Relaxed structures from a DFT study of CHOH adsorbed on Si-terminated IrSi(011) (axes b < a < c)

They can include metastable forms and reference structures, such as a clean host or a free molecule. Learned potentials proposed many of the starting structures, and made any amorphous part.

A slab (CH2Ir48OSi48), relaxed in rev-vdW-DF2 with the first 48 atoms held:
100
Lattice="13.176 0 0 -5.5698 11.9409 0 0 0 22.5" pbc="T T F"
Si 6.923 2.416 6
Si -0.296 2.818 6
Si 2.237 5.401 6
Si 8.194 5.803 6
Si -2.449 8.386 6
Si 3.507 8.788 6
Si 6.04 11.371 6
Si -1.179 11.774 6
Ir 0.398 0.6 6.788
Ir 4.62 2.107 6.788
Ir 8.888 3.585 6.788
Ir -0.066 5.092 6.788
Ir 4.201 6.571 6.788
Ir 8.423 8.078 6.788
Ir -0.485 9.556 6.788
Ir 3.737 11.063 6.788
Ir 6.696 0.194 7.05
Ir 10.963 1.672 7.05
Ir 2.009 3.179 7.05
Ir 6.277 4.657 7.05
Ir -2.677 6.164 7.05
Ir 1.59 7.643 7.05
Ir 5.812 9.15 7.05
Ir -3.096 10.628 7.05
Si 2.703 0.961 7.837
Si 8.66 1.364 7.837
Si 11.193 3.947 7.837
Si 3.973 4.349 7.837
Si 6.506 6.932 7.837
Si -0.713 7.334 7.837
Si 1.82 9.917 7.837
Si 7.777 10.319 7.837
Si 12.434 0.724 8.916
Si 5.215 1.126 8.916
Si 7.747 3.709 8.916
Si 0.528 4.111 8.916
Si 3.061 6.694 8.916
Si 9.018 7.096 8.916
Si -1.625 9.68 8.916
Si 4.331 10.082 8.916
Ir 10.131 0.415 9.704
Ir 1.222 1.894 9.704
Ir 5.444 3.401 9.704
Ir 9.712 4.879 9.704
Ir 0.758 6.386 9.704
Ir 5.025 7.864 9.704
Ir -3.929 9.371 9.704
Ir 0.339 10.849 9.704
Ir 7.523 1.501 9.907
Ir -1.378 2.971 9.909
Ir 7.12 5.962 9.899
Ir -1.852 7.471 9.907
Ir 2.429 8.945 9.908
Ir 6.64 10.457 9.907
Ir -2.262 11.93 9.912
Ir 2.857 4.513 9.952
Si 3.518 2.267 10.738
Si 9.504 2.647 10.734
Si -1.18 5.251 10.734
Si 4.841 5.65 10.74
Si 7.314 8.242 10.737
Si 0.124 8.624 10.731
Si 2.629 11.223 10.727
Si -4.554 11.601 10.743
Si 0.09 2.119 11.885
Si 6.127 2.469 11.879
Si 8.58 5.095 11.872
Si 1.403 5.439 11.865
Si 3.926 8.056 11.882
Si -3.245 8.456 11.882
Si -0.79 11.081 11.881
Si 5.249 11.425 11.879
Ir 6.256 4.824 12.532
Ir 1.58 7.793 12.546
Ir 6.852 0.256 12.566
Ir 10.962 1.824 12.58
Ir 2.149 3.228 12.572
Ir -2.536 6.234 12.566
Ir 5.96 9.21 12.569
Ir -3.094 10.786 12.593
Ir 4.197 1.324 12.795
Ir 8.36 2.857 12.787
Ir -0.509 4.307 12.798
Ir 3.6 5.812 12.792
Ir 8.001 7.28 12.775
Ir -1.011 8.838 12.795
Ir 3.31 10.254 12.787
Ir 7.479 11.813 12.795
Si 9.092 0.605 13.41
Si 1.848 1.034 13.414
Si 4.416 3.604 13.428
Si 10.331 4.022 13.41
Si -0.295 6.597 13.41
Si 8.195 9.567 13.415
Si 0.975 9.989 13.397
Si 5.729 6.991 13.543
C 4.372 6.66 14.775
H 3.548 8.405 14.816
H 4.461 5.789 15.434
O 3.575 7.587 15.371

A slab (CH2Ir48OSi48), relaxed in rev-vdW-DF2 with the first 48 atoms held:
100
Lattice="13.176 0 0 -5.5698 11.9409 0 0 0 22.5" pbc="T T F"
Si 6.923 2.416 6
Si -0.296 2.818 6
Si 2.237 5.401 6
Si 8.194 5.803 6
Si -2.449 8.386 6
Si 3.507 8.788 6
Si 6.04 11.371 6
Si -1.179 11.774 6
Ir 0.398 0.6 6.788
Ir 4.62 2.107 6.788
Ir 8.888 3.585 6.788
Ir -0.066 5.092 6.788
Ir 4.201 6.571 6.788
Ir 8.423 8.078 6.788
Ir -0.485 9.556 6.788
Ir 3.737 11.063 6.788
Ir 6.696 0.194 7.05
Ir 10.963 1.672 7.05
Ir 2.009 3.179 7.05
Ir 6.277 4.657 7.05
Ir -2.677 6.164 7.05
Ir 1.59 7.643 7.05
Ir 5.812 9.15 7.05
Ir -3.096 10.628 7.05
Si 2.703 0.961 7.837
Si 8.66 1.364 7.837
Si 11.193 3.947 7.837
Si 3.973 4.349 7.837
Si 6.506 6.932 7.837
Si -0.713 7.334 7.837
Si 1.82 9.917 7.837
Si 7.777 10.319 7.837
Si 12.434 0.724 8.916
Si 5.215 1.126 8.916
Si 7.747 3.709 8.916
Si 0.528 4.111 8.916
Si 3.061 6.694 8.916
Si 9.018 7.096 8.916
Si -1.625 9.68 8.916
Si 4.331 10.082 8.916
Ir 10.131 0.415 9.704
Ir 1.222 1.894 9.704
Ir 5.444 3.401 9.704
Ir 9.712 4.879 9.704
Ir 0.758 6.386 9.704
Ir 5.025 7.864 9.704
Ir -3.929 9.371 9.704
Ir 0.339 10.849 9.704
Ir 3.319 0.017 9.947
Ir -1.374 2.97 9.914
Ir 2.841 4.495 9.915
Ir 7.114 5.965 9.915
Ir -1.849 7.478 9.921
Ir 2.423 8.94 9.904
Ir 6.643 10.465 9.916
Ir 7.521 1.49 9.976
Si 3.523 2.286 10.725
Si 9.523 2.651 10.746
Si -1.174 5.258 10.742
Si 4.822 5.648 10.747
Si 7.312 8.251 10.745
Si 0.132 8.625 10.731
Si 2.647 11.213 10.714
Si -4.547 11.604 10.75
Si 0.113 2.136 11.882
Si 6.15 2.515 11.879
Si 8.603 5.14 11.881
Si 1.457 5.461 11.876
Si 3.914 8.152 11.878
Si -3.24 8.481 11.881
Si -0.761 11.124 11.857
Si 5.25 11.484 11.882
Ir 10.992 1.866 12.622
Ir 2.204 3.23 12.551
Ir 6.299 4.862 12.599
Ir -2.52 6.26 12.595
Ir 1.612 7.807 12.567
Ir 5.954 9.271 12.594
Ir -3.056 10.812 12.618
Ir 8.373 2.882 12.787
Ir -0.476 4.325 12.795
Ir 3.685 5.891 12.802
Ir 7.999 7.334 12.805
Ir -0.998 8.847 12.798
Ir 3.279 10.361 12.809
Ir 7.493 11.835 12.807
Ir 6.731 0.303 12.929
Ir 4.226 1.389 13.028
Si 9.118 0.672 13.447
Si 1.851 1.047 13.441
Si 4.416 3.705 13.424
Si 10.349 4.054 13.417
Si -0.265 6.605 13.409
Si 5.662 7.058 13.414
Si 8.222 9.607 13.428
Si 0.989 9.94 13.404
C 5.588 0.845 14.558
H -1.007 11.203 14.975
H 6.024 1.676 15.13
O -0.523 11.913 15.458

A slab (CH2Ir48OSi48), relaxed in rev-vdW-DF2 with the first 48 atoms held:
100
Lattice="13.176 0 0 -5.5698 11.9409 0 0 0 22.5" pbc="T T F"
Si 6.923 2.416 6
Si -0.296 2.818 6
Si 2.237 5.401 6
Si 8.194 5.803 6
Si -2.449 8.386 6
Si 3.507 8.788 6
Si 6.04 11.371 6
Si -1.179 11.774 6
Ir 0.398 0.6 6.788
Ir 4.62 2.107 6.788
Ir 8.888 3.585 6.788
Ir -0.066 5.092 6.788
Ir 4.201 6.571 6.788
Ir 8.423 8.078 6.788
Ir -0.485 9.556 6.788
Ir 3.737 11.063 6.788
Ir 6.696 0.194 7.05
Ir 10.963 1.672 7.05
Ir 2.009 3.179 7.05
Ir 6.277 4.657 7.05
Ir -2.677 6.164 7.05
Ir 1.59 7.643 7.05
Ir 5.812 9.15 7.05
Ir -3.096 10.628 7.05
Si 2.703 0.961 7.837
Si 8.66 1.364 7.837
Si 11.193 3.947 7.837
Si 3.973 4.349 7.837
Si 6.506 6.932 7.837
Si -0.713 7.334 7.837
Si 1.82 9.917 7.837
Si 7.777 10.319 7.837
Si 12.434 0.724 8.916
Si 5.215 1.126 8.916
Si 7.747 3.709 8.916
Si 0.528 4.111 8.916
Si 3.061 6.694 8.916
Si 9.018 7.096 8.916
Si -1.625 9.68 8.916
Si 4.331 10.082 8.916
Ir 10.131 0.415 9.704
Ir 1.222 1.894 9.704
Ir 5.444 3.401 9.704
Ir 9.712 4.879 9.704
Ir 0.758 6.386 9.704
Ir 5.025 7.864 9.704
Ir -3.929 9.371 9.704
Ir 0.339 10.849 9.704
Ir 7.535 1.514 9.933
Ir -1.375 2.982 9.917
Ir 2.835 4.484 9.906
Ir -1.845 7.477 9.917
Ir 2.432 8.955 9.919
Ir 6.635 10.462 9.912
Ir -2.256 11.934 9.918
Ir 7.107 5.961 9.983
Si 3.517 2.273 10.732
Si 9.499 2.665 10.74
Si 4.802 5.646 10.718
Si 7.31 8.265 10.743
Si 0.144 8.623 10.748
Si -4.552 11.609 10.743
Si -1.165 5.265 10.751
Si 2.621 11.236 10.76
Si 0.097 2.147 11.876
Si 6.175 2.515 11.857
Si 8.634 5.148 11.877
Si 1.495 5.512 11.88
Si 3.947 8.13 11.884
Si -3.215 8.485 11.884
Si -0.746 11.107 11.88
Si 5.254 11.468 11.885
Ir 6.861 0.319 12.629
Ir 10.935 1.885 12.556
Ir 2.158 3.279 12.573
Ir -2.49 6.283 12.613
Ir 1.65 7.833 12.605
Ir 5.984 9.268 12.616
Ir -3.067 10.82 12.595
Ir 4.202 1.349 12.794
Ir -0.453 4.348 12.806
Ir 3.763 5.864 12.813
Ir 8.011 7.32 12.792
Ir -0.97 8.868 12.81
Ir 3.324 10.315 12.819
Ir 7.489 11.854 12.798
Ir 6.377 4.751 12.856
Ir 8.422 2.945 13.067
Si 1.861 1.069 13.408
Si 4.369 3.611 13.391
Si 10.44 4.085 13.436
Si -0.23 6.633 13.421
Si 5.691 7.064 13.437
Si 8.239 9.608 13.414
Si 0.995 10.029 13.431
Si 9.103 0.647 13.452
C 7.187 3.865 14.538
H 8.177 5.432 15.043
H 6.637 3.07 15.065
O 7.767 4.655 15.487

A slab (CH2Ir48OSi48), relaxed in rev-vdW-DF2 with the first 48 atoms held:
100
Lattice="13.176 0 0 -5.5698 11.9409 0 0 0 22.5" pbc="T T F"
Si 6.923 2.416 6
Si -0.296 2.818 6
Si 2.237 5.401 6
Si 8.194 5.803 6
Si -2.449 8.386 6
Si 3.507 8.788 6
Si 6.04 11.371 6
Si -1.179 11.774 6
Ir 0.398 0.6 6.788
Ir 4.62 2.107 6.788
Ir 8.888 3.585 6.788
Ir -0.066 5.092 6.788
Ir 4.201 6.571 6.788
Ir 8.423 8.078 6.788
Ir -0.485 9.556 6.788
Ir 3.737 11.063 6.788
Ir 6.696 0.194 7.05
Ir 10.963 1.672 7.05
Ir 2.009 3.179 7.05
Ir 6.277 4.657 7.05
Ir -2.677 6.164 7.05
Ir 1.59 7.643 7.05
Ir 5.812 9.15 7.05
Ir -3.096 10.628 7.05
Si 2.703 0.961 7.837
Si 8.66 1.364 7.837
Si 11.193 3.947 7.837
Si 3.973 4.349 7.837
Si 6.506 6.932 7.837
Si -0.713 7.334 7.837
Si 1.82 9.917 7.837
Si 7.777 10.319 7.837
Si 12.434 0.724 8.916
Si 5.215 1.126 8.916
Si 7.747 3.709 8.916
Si 0.528 4.111 8.916
Si 3.061 6.694 8.916
Si 9.018 7.096 8.916
Si -1.625 9.68 8.916
Si 4.331 10.082 8.916
Ir 10.131 0.415 9.704
Ir 1.222 1.894 9.704
Ir 5.444 3.401 9.704
Ir 9.712 4.879 9.704
Ir 0.758 6.386 9.704
Ir 5.025 7.864 9.704
Ir -3.929 9.371 9.704
Ir 0.339 10.849 9.704
Ir 7.524 1.501 9.909
Ir -1.38 2.97 9.91
Ir 7.12 5.963 9.906
Ir -1.852 7.472 9.906
Ir 2.427 8.942 9.907
Ir 6.64 10.459 9.905
Ir -2.263 11.928 9.912
Ir 2.861 4.519 9.956
Si 3.52 2.268 10.728
Si 9.503 2.647 10.74
Si -1.181 5.252 10.733
Si 7.317 8.243 10.737
Si 0.124 8.623 10.735
Si 2.63 11.223 10.731
Si -4.553 11.6 10.745
Si 4.847 5.651 10.75
Si 0.086 2.12 11.883
Si 6.134 2.473 11.877
Si 8.577 5.1 11.876
Si 1.4 5.449 11.864
Si 3.923 8.069 11.88
Si -3.242 8.46 11.883
Si -0.784 11.079 11.881
Si 5.251 11.439 11.877
Ir 6.849 0.261 12.574
Ir 10.963 1.833 12.591
Ir 2.15 3.234 12.552
Ir 6.256 4.83 12.561
Ir -2.536 6.239 12.567
Ir 1.584 7.797 12.565
Ir 5.963 9.222 12.557
Ir -3.091 10.79 12.595
Ir 4.194 1.322 12.785
Ir 8.362 2.862 12.796
Ir -0.508 4.312 12.796
Ir 3.592 5.827 12.799
Ir 8 7.287 12.782
Ir -1.009 8.84 12.801
Ir 3.314 10.267 12.78
Ir 7.48 11.818 12.798
Si 9.093 0.612 13.413
Si 1.849 1.041 13.41
Si 4.413 3.595 13.402
Si 10.332 4.03 13.414
Si -0.294 6.599 13.415
Si 8.2 9.572 13.414
Si 0.979 9.993 13.4
Si 5.724 7.008 13.528
C 4.327 6.731 14.726
H 3.677 7.58 14.969
H 4.981 5.145 15.595
O 4.289 5.825 15.752

A slab (CH2Ir48OSi48), relaxed in rev-vdW-DF2 with the first 48 atoms held:
100
Lattice="13.176 0 0 -5.5698 11.9409 0 0 0 22.5" pbc="T T F"
Si 6.923 2.416 6
Si -0.296 2.818 6
Si 2.237 5.401 6
Si 8.194 5.803 6
Si -2.449 8.386 6
Si 3.507 8.788 6
Si 6.04 11.371 6
Si -1.179 11.774 6
Ir 0.398 0.6 6.788
Ir 4.62 2.107 6.788
Ir 8.888 3.585 6.788
Ir -0.066 5.092 6.788
Ir 4.201 6.571 6.788
Ir 8.423 8.078 6.788
Ir -0.485 9.556 6.788
Ir 3.737 11.063 6.788
Ir 6.696 0.194 7.05
Ir 10.963 1.672 7.05
Ir 2.009 3.179 7.05
Ir 6.277 4.657 7.05
Ir -2.677 6.164 7.05
Ir 1.59 7.643 7.05
Ir 5.812 9.15 7.05
Ir -3.096 10.628 7.05
Si 2.703 0.961 7.837
Si 8.66 1.364 7.837
Si 11.193 3.947 7.837
Si 3.973 4.349 7.837
Si 6.506 6.932 7.837
Si -0.713 7.334 7.837
Si 1.82 9.917 7.837
Si 7.777 10.319 7.837
Si 12.434 0.724 8.916
Si 5.215 1.126 8.916
Si 7.747 3.709 8.916
Si 0.528 4.111 8.916
Si 3.061 6.694 8.916
Si 9.018 7.096 8.916
Si -1.625 9.68 8.916
Si 4.331 10.082 8.916
Ir 10.131 0.415 9.704
Ir 1.222 1.894 9.704
Ir 5.444 3.401 9.704
Ir 9.712 4.879 9.704
Ir 0.758 6.386 9.704
Ir 5.025 7.864 9.704
Ir -3.929 9.371 9.704
Ir 0.339 10.849 9.704
Ir 7.523 1.514 9.896
Ir -1.378 2.974 9.909
Ir 2.834 4.484 9.909
Ir 7.112 5.957 9.907
Ir -1.85 7.47 9.912
Ir 6.636 10.457 9.907
Ir -2.263 11.929 9.91
Ir 2.443 8.977 9.961
Si 3.509 2.269 10.733
Si 9.504 2.65 10.744
Si -1.181 5.255 10.743
Si 4.818 5.625 10.733
Si 7.324 8.234 10.732
Si 0.123 8.624 10.74
Si 2.634 11.261 10.724
Si -4.56 11.604 10.732
Si 0.085 2.125 11.88
Si 6.119 2.467 11.871
Si 8.594 5.111 11.883
Si 1.438 5.454 11.885
Si 3.9 8.034 11.861
Si -3.24 8.449 11.883
Si -0.802 11.074 11.878
Si 5.208 11.444 11.878
Ir 6.857 0.243 12.511
Ir 10.95 1.83 12.573
Ir 2.147 3.243 12.581
Ir 6.282 4.812 12.57
Ir -2.535 6.236 12.595
Ir 1.575 7.79 12.569
Ir 5.95 9.2 12.555
Ir -3.106 10.793 12.577
Ir 4.181 1.321 12.785
Ir 8.341 2.863 12.789
Ir -0.506 4.308 12.795
Ir 3.677 5.832 12.798
Ir 7.995 7.297 12.796
Ir -1.013 8.844 12.804
Ir 3.316 10.185 12.766
Ir 7.455 11.815 12.78
Si 1.833 1.034 13.41
Si 4.407 3.597 13.412
Si 10.332 4.011 13.416
Si -0.284 6.59 13.416
Si 5.662 6.995 13.414
Si 8.196 9.583 13.397
Si 0.96 10.011 13.416
Si 9.024 0.674 13.546
C 3.813 11.176 14.671
H 4.872 10.993 14.901
O 2.949 10.759 15.672
H 3.324 9.972 16.109
